Relaxed structures: CrY on amorphous Al2O3

The learned potential PET-MAD made the oxide and the electrode by melting and quenching. DFT then relaxed the atoms toward forces of 0.1 eV/Å.

A periodic stack of oxide and electrode (Al58Cr27O87Y27), relaxed in r2SCAN:
199
Lattice="10.5 0 0 0 10.5 0 0 0 26.2686" pbc="T T T"
O 10.22 10.188 0.032
O 7.623 8.384 0.268
O 2.05 5.877 0.45
Al 10.032 3.317 0.525
O 7.088 5.61 0.756
Al 0.434 6.36 0.786
O 1.318 3.183 1.086
O 4.405 1.729 1.195
O 4.299 4.576 1.159
O 9.257 1.907 1.418
O 6.716 3.096 1.447
O 10.033 4.934 1.464
O 2.686 9.636 1.521
O 6.877 0.2 1.636
Al 5.093 10.401 1.573
Al 10.133 0.349 1.695
Al 2.994 5.548 1.857
Al 5.027 3.158 2.012
Al 7.411 8.962 1.966
Al 7.612 1.717 2.054
O 0.517 7.651 2.072
O 5.643 8.624 2.198
O 1.054 1.033 2.395
Al 7.208 5.856 2.501
O 9.165 9.569 2.493
O 3.264 7.145 2.623
Al 2.04 8.377 2.561
Al 1.489 2.854 2.824
O 8.027 7.406 2.781
Al 2.635 0.402 2.997
O 4.421 0.176 3.225
O 2.246 4.65 3.214
Al 9.786 4.717 3.215
O 8.063 4.526 3.347
Al 9.66 7.889 3.311
O 5.707 6.012 3.369
Al 4.829 7.553 3.419
O 5.47 3.389 3.711
O 7.656 1.776 3.811
O 2.703 2.037 3.793
O 0.072 3.279 3.866
O 1.838 9.521 3.933
O 10.092 6.197 3.995
Al 7.266 3.395 4.486
Al 5.058 4.821 4.735
Al 5.038 10.267 4.832
Al 2.506 5.186 4.929
O 4.648 8.557 4.859
O 3.933 6.237 5.032
O 10.166 8.351 5.025
O 9.977 0.632 5.067
Al 0.658 9.782 5.289
Al 8.156 0.877 5.354
Al 10.368 2.361 5.412
O 6.709 10.359 5.444
Al 3.018 2.272 5.519
O 3.599 3.917 5.569
O 6.561 4.559 5.643
Al 10.306 6.649 5.706
O 3.894 0.754 5.808
O 8.623 2.699 5.869
O 1.277 5.711 6.02
O 1.396 2.392 6.273
Al 4.439 7.456 6.409
O 8.936 6.168 6.639
O 6.227 7.192 6.575
Al 7.212 5.736 6.846
O 1.488 9.911 6.825
Al 3.206 10.423 7.289
O 4.408 9.072 7.399
Y 6.781 9.152 7.532
Y 8.309 2.876 8.245
Y 2.113 5.414 8.197
Y 1.532 1.967 8.71
Y 0.115 9.429 8.79
Y 9.198 6.255 8.939
Y 5.654 5.407 9.441
Y 3.516 8.285 9.471
Y 5.057 1.213 9.732
Cr 8.235 0.397 9.834
Cr 7.945 8.789 10.116
Cr 3.468 3.648 10.613
Cr 10.108 0.944 11.142
Y 0.311 3.959 11.059
Cr 5.81 8.682 11.081
Cr 2.9 5.584 11.196
Cr 2.29 1.568 11.457
Y 7.452 2.898 11.593
Cr 9.36 9.479 11.65
Cr 1.577 9.996 11.592
Cr 4.794 6.607 11.782
Y 0.744 7.369 11.981
Y 7.784 6.545 12.113
Cr 4.246 10.171 12.096
Cr 6.924 10.232 12.137
Cr 4.752 4.106 12.378
Cr 3.518 8.137 12.356
Cr 4.755 1.939 12.583
Cr 2.513 3.526 12.96
Cr 8.982 1.011 13.154
Cr 0.383 10.103 13.471
Cr 2.306 1.051 13.563
Cr 0.377 2.198 13.566
Cr 6.44 0.769 13.982
Y 5.784 8.06 14.222
Y 3.159 5.922 14.317
Cr 2.489 9.008 14.282
Cr 4.336 10.459 14.384
Cr 3.922 2.441 14.617
Y 6.434 3.938 14.7
Y 10.075 5.187 14.665
Y 8.796 8.951 14.9
Cr 1.79 3.322 15.079
Cr 1.202 8.103 15.386
Y 9.018 1.853 15.86
Y 1.807 0.577 16.255
Cr 1.662 6.102 16.611
Y 5.674 0.571 16.676
Y 3.636 8.113 17.109
Y 3.81 4.157 17.308
Y 7.107 6.28 17.535
Y 0.489 4.246 17.859
Y 0.007 7.841 18.099
O 5.471 5.094 18.757
Y 6.594 3.235 19.162
O 2.444 4.06 19.247
Al 2.687 6.065 19.326
O 3.813 8.003 19.348
Al 5.335 9.146 19.48
O 8.266 2.081 19.802
Al 8.927 5.21 19.759
O 6.451 7.453 19.806
O 7.017 9.898 19.843
O 9.675 8.475 20.096
O 10.346 3.869 20.196
Al 7.918 8.43 20.252
Al 5.708 5.908 20.38
O 1.631 7.115 20.351
O 0.745 1.568 20.506
Al 1.764 3.123 20.58
Al 7.357 0.851 20.716
O 3.936 5.845 20.824
Al 9.64 2.154 20.913
O 5.872 1.794 20.987
Al 3.161 8.3 20.979
Al 0.133 7.471 21.172
O 4.697 9.44 21.246
O 9.636 6.01 21.27
O 1.892 9.481 21.405
O 2.876 1.918 21.488
O 8.888 0.556 21.614
Al 1.613 0.649 21.721
O 1.808 4.41 21.924
Al 0.033 4.661 22.036
O 7.827 8.437 22.049
Al 4.504 2.045 22.086
O 6.254 5.892 22.207
Al 3.395 5.074 22.359
O 10.004 2.992 22.471
O 4.678 3.753 22.521
O 3.092 7.759 22.674
O 0.367 7.652 22.921
Al 5.257 9.921 22.875
Al 6.801 7.379 22.995
Al 8.542 9.982 22.981
O 6.864 0.156 23.146
Al 6.223 4.374 23.182
Al 1.699 8.825 23.209
O 7.564 3.219 23.314
O 0.973 0.089 23.357
O 4.472 0.929 23.516
O 9.966 5.172 23.719
O 5.449 8.329 23.662
Al 9.345 3.487 24.042
O 3.511 5.668 24.029
Al 7.341 1.602 24.08
Al 9.585 6.921 24.056
O 9.129 8.863 24.182
O 8.988 1.015 24.267
Al 3.909 7.453 24.281
O 7.693 6.714 24.366
Al 0.203 0.782 24.84
O 5.897 4.588 24.925
O 2.564 8.649 24.863
O 0.325 2.672 25.135
O 3.57 3.127 25.297
O 6.337 2.068 25.398
Al 4.65 1.575 25.513
Al 4.23 4.968 25.544
O 1.983 0.857 25.646
O 8.665 3.694 25.7
O 4.89 6.831 25.731
O 10.072 7.194 25.794
Al 2.013 2.598 25.857
Al 6.688 6.928 25.891
Al 9.223 8.777 25.892
O 4.585 10.294 26.046
Al 2.868 9.89 26.051
Al 6.987 3.898 26.158

A periodic stack of oxide and electrode (Al58Cr27O87Y27), relaxed in r2SCAN:
199
Lattice="10.5 0 0 0 10.5 0 0 0 26.9724" pbc="T T T"
Al 2.918 6.067 0.039
O 6.283 3.448 0.219
O 6.329 5.91 0.329
Al 0.478 0.689 0.442
O 9.091 4.734 0.362
O 3.65 4.317 0.477
O 4.115 1.484 0.588
Al 5.876 1.795 0.582
O 1.84 10.062 0.564
O 1.16 5.886 0.699
Al 0.997 7.762 0.748
Al 3.622 10.242 0.704
O 9.693 8.032 0.782
Al 2.928 2.775 0.851
Al 5.817 7.565 0.916
Al 7.391 4.649 0.961
O 4.059 7.027 1.166
O 5.047 9.552 1.537
Al 10.314 5.217 1.601
O 8.029 9.89 2.112
O 10.496 1.175 2.154
O 6.339 1.514 2.3
O 7.035 7.592 2.255
O 1.698 7.871 2.329
Al 8.812 8.028 2.414
O 2.583 2.64 2.597
O 7.62 4.202 2.622
Al 6.345 10.191 2.565
O 9.378 6.25 2.746
O 0.385 4.075 2.834
Al 3.501 7.057 2.954
Al 9.221 0.244 3.074
Al 0.882 2.393 3.164
O 2.777 5.446 3.278
Al 6.877 2.828 3.544
O 9.921 9.065 3.455
Al 3.433 3.85 3.703
Al 6.121 7.449 3.825
Al 1.088 8.315 3.912
Al 8.449 5.212 4.047
O 8.36 1.536 4.098
O 6.154 9.39 4.149
O 5.024 3.137 4.176
Al 1.085 5.149 4.279
O 3.031 8.063 4.326
O 7.627 6.785 4.717
O 0.834 1.747 4.831
O 0.786 6.816 4.923
O 2.214 3.903 5.036
O 7.328 3.98 4.955
O 9.909 4.691 5.096
O 1.283 9.52 5.221
Al 5.851 9.94 5.802
Al 0.49 0.363 5.927
O 6.411 1.213 5.919
Al 8.235 1.616 5.925
Al 5.191 2.611 5.915
Al 2.804 8.774 5.855
Al 1.955 2.527 6.154
O 4.12 9.877 6.258
O 3.645 2.022 6.369
Al 7.89 7.409 6.387
O 9.361 0.425 6.535
Al 7.244 4.321 6.686
Al 0.451 7.156 6.675
O 6.655 8.651 6.714
Al 10.055 4.178 6.809
O 9.456 8.072 6.841
O 8.573 3.111 6.971
O 5.664 3.784 7.126
O 1.675 0.829 7.155
O 1.996 7.913 7.186
O 7.685 5.885 7.307
O 0.939 3.287 7.378
Al 3.515 0.605 7.573
O 0.014 5.702 7.595
Y 9.405 9.58 8.669
Y 5.974 8.587 8.908
Y 4.944 4.646 9.193
Y 1.082 1.89 9.284
Y 2.51 8.54 9.322
Y 1.432 5.172 9.376
Y 8.631 6.152 9.456
Y 8.038 2.048 10.264
Y 4.483 0.881 10.446
Cr 4.545 7.2 10.906
Cr 3.014 3.368 11.072
Cr 1.793 0.056 11.425
Cr 6.308 6.238 11.49
Cr 3.434 5.527 11.605
Y 7.767 9.299 11.567
Cr 10.164 0.554 11.806
Y 0.519 7.794 11.849
Y 10.021 4 12.188
Cr 3.654 9.445 12.189
Y 5.684 3.48 12.365
Cr 1.681 2.01 12.503
Cr 5.494 8.126 13.09
Cr 8.751 1.347 13.153
Cr 3.478 1.341 13.298
Cr 5.107 6.05 13.407
Cr 3.159 7.648 13.376
Cr 1.516 10.094 13.736
Y 6.098 0.389 13.807
Y 8.14 6.925 13.835
Y 2.464 4.453 13.895
Cr 10.47 1.836 14.283
Cr 9.565 9.829 14.304
Cr 3.568 9.47 14.666
Y 7.538 4.051 14.948
Cr 2.416 1.636 15.163
Cr 4.842 2.658 15.19
Y 0.766 7.522 15.295
Cr 5.271 7.772 15.329
Cr 7.521 9.045 15.527
Cr 3.455 6.642 15.565
Cr 0.664 0.125 15.75
Cr 4.929 5.163 15.883
Cr 4.311 0.912 16.189
Y 8.233 1.229 16.254
Y 0.17 3.928 16.395
Cr 3.38 3.63 16.462
Cr 6.122 9.651 16.574
Y 3.292 9.011 17.472
Y 6.94 6.788 17.773
Y 9.78 9.079 17.935
Y 5.757 2.846 18.084
Y 2.031 1.823 18.242
Y 2.92 5.705 18.356
Al 9.348 1.463 19.041
O 3.146 8.007 19.51
O 7.319 5.57 19.608
O 0.271 2.35 19.763
O 0.486 8.958 19.818
Y 6.757 9.821 19.772
O 8.941 10.401 19.948
Al 4.822 7.622 20.093
O 1.854 5.151 20.229
O 5.953 3.115 20.378
O 4.496 5.684 20.499
Al 2.001 8.8 20.623
Al 6.116 4.86 20.661
Al 7.736 6.924 20.806
Al 0.544 6.091 20.941
Al 9.54 8.937 20.93
O 9.537 6.997 21
O 4.942 8.996 21.27
Al 0.549 2.982 21.375
Al 3.212 4.643 21.37
O 1.647 7.367 21.6
O 2.297 3.049 21.703
O 7.027 0.771 21.784
O 7.81 8.649 21.751
O 2.357 10.07 21.877
Al 5.833 2.254 21.95
O 0.056 4.653 22.025
O 6.939 5.671 22.086
O 10.176 1.732 22.378
O 4.589 3.675 22.483
O 10.243 9.425 22.508
O 4.489 1.116 22.599
Al 4.146 9.771 22.63
Al 8.431 1.629 22.678
O 7.319 3 22.866
O 3.061 5.565 22.948
Al 7.174 9.809 22.912
Al 0.981 0.175 22.978
Al 3.271 2.328 23.024
Al 2.307 7.1 23.173
Al 7.212 4.664 23.524
Al 10.412 5.237 23.674
O 3.288 8.442 23.743
O 1.845 1.481 23.855
O 0.64 6.841 23.886
O 5.731 9.578 23.87
O 8.209 0.391 23.968
Al 10.306 8.459 24.012
Al 4.173 4.73 24.068
O 8.764 5.047 24.338
O 3.272 3.275 24.62
O 1.067 9.608 24.574
O 5.88 4.62 24.685
O 0.529 4.102 24.935
O 8.902 8.284 24.936
Al 1.664 2.734 25.112
Al 2.572 8.993 25.305
O 3.924 5.792 25.548
Al 8.266 0.956 25.647
Al 5.769 9.706 25.626
O 8.824 2.522 25.654
Al 9.399 4.079 25.724
O 4.038 9.714 26.019
O 6.567 0.733 26.264
O 2.093 7.661 26.329
Al 5.22 4.788 26.424
Al 8.625 8.787 26.541
O 9.421 0.008 26.64
O 6.763 8.571 26.612
O 1.464 2.207 26.833

A periodic stack of oxide and electrode (Al58Cr27O87Y27), relaxed in r2SCAN:
199
Lattice="10.5 0 0 0 10.5 0 0 0 27.0475" pbc="T T T"
O 7.021 3.767 0.143
O 5.97 9.977 0.18
Al 5.955 8.267 0.253
Al 5.327 3.749 0.352
O 0.703 1.174 0.585
Al 0.875 2.964 0.686
O 7.726 7.863 0.654
Al 2.64 5.021 0.863
Al 5.734 0.912 1.033
O 0.526 9.049 1.023
Al 8.056 3.109 1.336
O 4.644 7.867 1.31
O 9.832 3.535 1.429
Al 0.386 7.335 1.496
O 2.439 3.353 1.648
O 7.411 1.434 1.72
O 1.736 6.21 1.949
Al 0.94 10.486 1.974
O 5.122 3.849 2.213
O 9.465 6.589 2.423
Al 7.948 7.578 2.397
O 4.628 1.102 2.48
Al 3.775 2.716 2.691
O 7.887 4.179 2.826
Al 9.577 4.779 2.774
O 6.507 6.625 2.833
Al 8.224 0.393 2.924
O 10.017 0.388 2.944
Al 4.87 7.438 2.936
O 2.281 10.232 2.997
Al 6.291 4.862 3.169
O 7.858 9.137 3.377
Al 3.906 10.323 3.557
Al 2.05 6.154 3.743
O 3.834 6.209 3.657
O 0.355 4.509 3.933
O 4.782 8.813 4.107
O 3.206 2.989 4.348
O 0.821 7.173 4.505
O 8.363 1.213 4.554
Al 10.08 0.614 4.72
O 5.918 5.057 4.864
Al 1.446 3.448 4.997
O 3.872 0.639 5.101
O 0.974 1.592 5.163
O 2.257 5.174 5.241
Al 8.018 9.042 5.258
Al 4.109 5.39 5.449
O 9.783 9.435 5.39
Al 0.27 5.693 5.694
O 6.924 7.671 5.714
Al 4.187 2.322 5.817
O 8.891 5.327 5.823
Al 2.288 0.557 5.931
Al 7.176 5.859 5.935
Al 0.648 8.333 5.886
Al 5.136 8.35 5.875
Al 7.459 1.461 6.124
O 5.917 2.309 6.256
O 4.27 6.899 6.322
O 1.849 9.471 6.321
O 7.322 10.21 6.377
O 0.524 3.993 6.51
O 4.133 4.008 6.656
O 0.404 6.96 6.985
O 2.964 1.717 7.094
O 8.55 2.433 7.115
Al 9.327 4.075 7.248
O 6.586 5.165 7.407
O 4.903 9.233 7.383
Al 5.66 3.636 7.716
Y 2.42 3.597 8.449
Y 3.751 7.497 8.534
Y 6.933 9.3 8.472
Y 4.114 0.54 8.834
Y 0.115 6.549 9.227
Y 8.408 2.316 9.419
Y 6.926 5.801 9.503
Y 0.723 10.296 10.137
Y 5.264 3.298 10.847
Cr 2.168 4.857 10.957
Cr 2.359 7.629 11.026
Cr 5.062 7.995 11.041
Cr 2.703 2.118 11.126
Cr 3.996 6.059 11.32
Y 8.311 8.258 11.327
Cr 0.978 2.695 11.359
Cr 3.377 9.658 11.381
Y 6.276 0.239 11.565
Y 9.498 4.687 12.173
Cr 1.469 6.383 12.419
Cr 0.412 8.544 12.427
Cr 1.599 0.752 12.758
Y 9.162 1.06 12.753
Cr 4.12 0.806 13.13
Cr 5.082 8.74 13.202
Cr 2.442 9.096 13.327
Y 6.524 6.007 13.473
Cr 3.811 7.17 13.54
Y 3.392 4.055 13.689
Cr 9.467 7.364 13.695
Cr 5.95 2.418 13.986
Cr 7.791 8.974 14
Cr 5.955 10.345 14.584
Cr 2.628 0.962 14.711
Cr 8.198 3.327 14.739
Y 0.498 2.985 14.839
Cr 8.87 5.21 15.029
Y 0.103 9.801 15.181
Cr 7.413 1.257 15.296
Y 1.168 6.556 15.324
Cr 3.668 9.595 15.294
Cr 4.612 1.949 15.453
Cr 6.023 8.261 15.749
Cr 8.63 7.151 15.858
Cr 7.836 9.27 16.211
Y 6.384 4.206 16.607
Y 3.93 7.191 17.038
Y 2.249 0.405 17.441
Y 5.639 0.163 17.543
Y 2.735 3.88 17.505
Y 9.142 1.52 17.56
Y 9.709 4.865 17.676
Y 10.374 8.102 18.186
Y 7.085 7.537 18.505
O 3.984 7.364 19.519
Al 7.571 3.442 19.63
O 9.027 2.325 19.708
O 2.199 4.555 19.711
O 5.695 9.742 19.817
Al 2.547 6.315 19.875
O 1.225 7.527 19.978
O 6.198 2.226 20.31
Al 9.046 6.128 20.54
Al 4.399 8.747 20.533
O 1.102 1.86 20.611
O 2.891 9.825 20.627
O 8.345 7.837 20.708
Al 6.461 0.51 20.825
O 10.452 9.984 20.763
Al 9.844 1.346 20.947
Al 1.365 8.941 20.938
O 3.503 2.331 20.976
Al 1.998 3.377 20.978
O 7.849 4.78 20.976
O 8.155 0.321 21.189
Al 2.494 0.919 21.287
Al 5.065 2.979 21.539
Al 8.933 9.278 21.485
O 5.165 4.743 21.663
O 2.717 6.171 21.794
O 10.013 6.177 22.126
O 4.702 8.108 22.19
O 5.59 0.255 22.365
Al 6.9 4.698 22.477
Al 4.46 6.211 22.521
Al 1.2 6.614 22.616
O 1.252 8.383 22.603
O 9.896 2.055 22.67
O 6.818 2.856 22.671
O 1.828 3.448 22.805
O 1.782 0.503 22.86
O 9.359 9.484 23.23
O 4.561 2.712 23.325
O 6.267 6.178 23.287
Al 8.411 2.586 23.461
Al 5.044 9.358 23.617
Al 5.842 1.492 23.682
Al 1.054 1.952 23.727
O 8.429 4.378 23.712
Al 0.627 9.741 23.671
Al 9.438 5.787 23.783
Al 3.229 3.646 23.943
O 3.796 5.374 24.161
O 6.772 8.96 24.202
O 7.589 1.206 24.337
O 0.67 5.955 24.26
Al 6.833 7.22 24.535
Al 8.224 10.048 24.513
O 4.772 0.406 24.665
O 4.004 8.242 24.704
O 0.267 0.761 24.82
O 8.546 6.937 24.892
O 2.534 2.395 25.043
O 1.017 8.873 25.194
Al 4.165 6.373 25.629
Al 2.674 8.688 25.747
Al 3.636 1.15 25.804
Al 1.038 6.041 25.946
O 5.83 7.002 25.982
O 9.119 9.58 26.001
O 2.551 6.921 26.319
Al 0.489 10.299 26.323
Al 8.979 7.868 26.402
O 2.653 10.315 26.426
O 1.321 4.502 26.784
O 4.153 4.994 26.939
O 10.314 6.835 26.921
O 4.763 2.062 27.008

A periodic stack of oxide and electrode (Al58Cr27O87Y27), relaxed in r2SCAN:
199
Lattice="10.5 0 0 0 10.5 0 0 0 27.3949" pbc="T T T"
O 8.044 9.952 0.1
Al 3.759 1.47 0.245
O 4.643 2.995 0.272
O 5.699 7.752 0.402
Al 9.375 5.516 0.531
O 5.145 0.19 0.605
Al 2.118 5.817 0.564
Al 4.472 9.051 0.692
O 8.81 3.806 0.781
Al 9.885 9.895 0.798
Al 6.215 3.447 0.867
Al 6.844 0.304 1.047
O 9.925 1.1 1.12
O 8.241 6.628 1.09
O 7.175 2.01 1.227
O 0.476 5.351 1.18
O 1.22 9.795 1.197
O 2.403 7.408 1.36
Al 6.611 6.641 1.529
Al 1.293 1.118 1.652
O 5.784 5.027 1.747
Al 8.981 2.361 1.908
O 3.149 1.512 2.152
O 2.662 4.815 2.174
O 9.533 8.919 2.205
O 4.134 9.174 2.489
O 0.489 2.731 2.603
Al 0.977 4.44 2.649
O 6.926 9.956 2.659
Al 4.281 5.033 2.782
Al 2.985 7.877 2.898
O 6.862 7.356 3.166
Al 8.091 8.649 3.152
O 4.23 6.701 3.409
O 0.821 0.365 3.524
O 8.422 2.112 3.539
Al 0.227 9.221 3.504
Al 5.345 9.99 3.536
Al 3.843 2.195 3.646
O 5.35 1.19 4.047
O 4.624 3.822 4.007
O 1.584 8.09 3.978
O 0.306 4.875 4.168
Al 0.709 1.945 4.279
Al 5.604 7.242 4.424
O 9.241 8.7 4.535
O 2.364 2.642 4.602
Al 7.174 1.692 4.652
O 5.479 8.924 4.932
O 5.906 5.932 5.492
Al 1.639 7.179 5.545
O 6.773 3.023 5.719
O 2.746 5.842 5.69
O 7.766 0.43 5.825
O 10.445 1.8 5.836
Al 2.58 4.074 5.755
Al 5.455 4.202 5.784
Al 10.303 4.97 5.822
O 10.462 6.738 6.076
Al 9.323 8.098 6.213
Al 9.412 0.562 6.552
O 4.014 3.541 6.625
O 1.099 4.058 6.655
O 9.135 4.077 6.815
O 7.704 7.769 6.786
O 2.259 8.246 6.771
O 10.242 9.501 6.841
Y 6.267 9.696 7.071
Al 7.561 3.407 7.349
Al 6.423 6.542 7.256
Al 10.497 2.929 7.547
O 6.32 4.723 7.514
Al 1.365 9.307 7.9
O 9.435 1.434 8.078
Y 3.434 6.834 8.056
O 2.084 0.43 8.173
Y 3.583 1.967 8.255
Cr 7.839 1.718 9.42
Y 5.911 4.218 9.703
Y 0.394 0.929 9.841
Cr 6.539 0.64 9.95
Y 7.382 7.884 10.218
Y 9.178 4.448 10.335
Y 3.555 9.883 10.353
Y 0.738 7.794 10.639
Y 1.893 3.886 10.894
Y 3.894 6.566 11.59
Cr 8.818 10.309 11.588
Cr 8.124 1.993 11.753
Cr 2.162 1.202 12.258
Y 4.873 2.36 12.362
Cr 0.956 10.127 12.532
Cr 10.449 2.06 12.607
Cr 10.418 5.798 12.557
Cr 9.424 8.266 12.831
Y 6.405 9.808 12.753
Y 7.285 5.58 12.978
Cr 2.929 9.172 13.338
Cr 9.642 3.985 13.566
Cr 1.687 7.349 13.563
Cr 9.244 0.331 13.666
Cr 7.747 2.237 13.958
Y 1.998 4.388 14.392
Cr 9.91 6.453 14.446
Cr 0.364 8.989 14.548
Cr 8.236 8.589 14.681
Y 4.752 6.907 14.755
Y 1.802 1.058 15.119
Cr 9.667 2.334 15.257
Cr 8.12 4.471 15.468
Cr 7.699 0.405 15.622
Cr 2.695 8.76 15.55
Y 5.057 10.356 15.565
Y 5.538 3.348 15.754
Cr 1.739 7.022 15.802
Cr 7.569 6.684 15.927
Cr 9.575 0.036 16.224
Cr 9.597 8.157 16.445
Cr 8.266 2.735 16.712
Cr 7.54 8.427 17.058
Y 10.262 5.347 17.163
Y 4.769 7.838 17.905
Y 1.217 8.98 18.038
Y 0.51 2.12 18.206
Y 3.048 4.533 18.285
Y 7.124 5.125 18.333
Y 7.619 0.425 18.606
Y 3.892 0.893 18.573
Al 9.039 7.649 19.222
O 2.59 2.481 19.251
O 9.109 5.802 19.289
O 1.158 5.063 19.758
O 0.181 8.281 19.874
Al 9.98 4.437 20.085
O 10.422 2.665 20.236
O 3.707 4.363 20.459
Al 4.779 5.828 20.492
O 8.489 0.615 20.816
O 8.21 8.092 20.827
Al 3.008 2.743 21.072
Al 2.16 5.346 21.236
Al 9.144 2.191 21.308
O 8.648 3.973 21.299
O 6.409 5.854 21.253
Al 0.895 8.255 21.449
Al 3.316 0.06 21.73
O 3.561 6.42 21.705
Al 8.71 9.586 21.677
O 2.504 8.923 21.776
O 1.01 6.574 22.061
Al 7.027 7.503 22.098
O 1.896 3.812 22.162
Al 7.425 4.805 22.299
O 10.335 9.325 22.442
O 4.021 2.602 22.613
O 5.442 8.114 22.619
Al 3.703 7.882 22.677
O 7.507 9.286 22.907
O 9.446 1.921 23.047
O 7.883 6.301 23.213
O 6.766 3.598 23.301
O 4.143 10.205 23.318
Al 5.902 9.733 23.576
Al 5.446 2.565 23.687
Al 0.824 6.077 23.741
Al 2.829 3.602 23.755
O 10.073 4.847 23.918
O 6.516 1.045 24.008
Al 10.264 3.119 24.143
Al 0.101 9.302 24.23
Al 8.286 1.222 24.273
O 2.346 5.324 24.266
O 10.318 7.464 24.391
O 3.143 7.9 24.372
O 1.433 2.61 24.598
Al 8.863 6.384 24.7
O 4.338 3.454 24.834
O 9.108 10.195 24.843
O 1.511 10.158 24.899
Al 3.589 9.628 25.101
O 5.459 9.111 25.242
O 8.947 2.553 25.361
O 5.002 6.176 25.549
Al 3.117 6.421 25.486
O 7.747 7.609 25.607
Al 1.939 1.243 25.651
O 3.657 0.861 25.812
Al 5.976 7.573 25.934
Al 8.626 9.038 26.127
O 9.056 5.34 26.17
Al 4.774 4.376 26.259
Al 8.288 3.769 26.42
O 1.65 6.884 26.496
O 6.587 4.08 26.625
O 10.261 8.812 26.813
O 3.245 8.999 26.845
O 3.293 5.124 26.878
O 1.906 1.641 27.387
Al 1.589 8.462 27.376
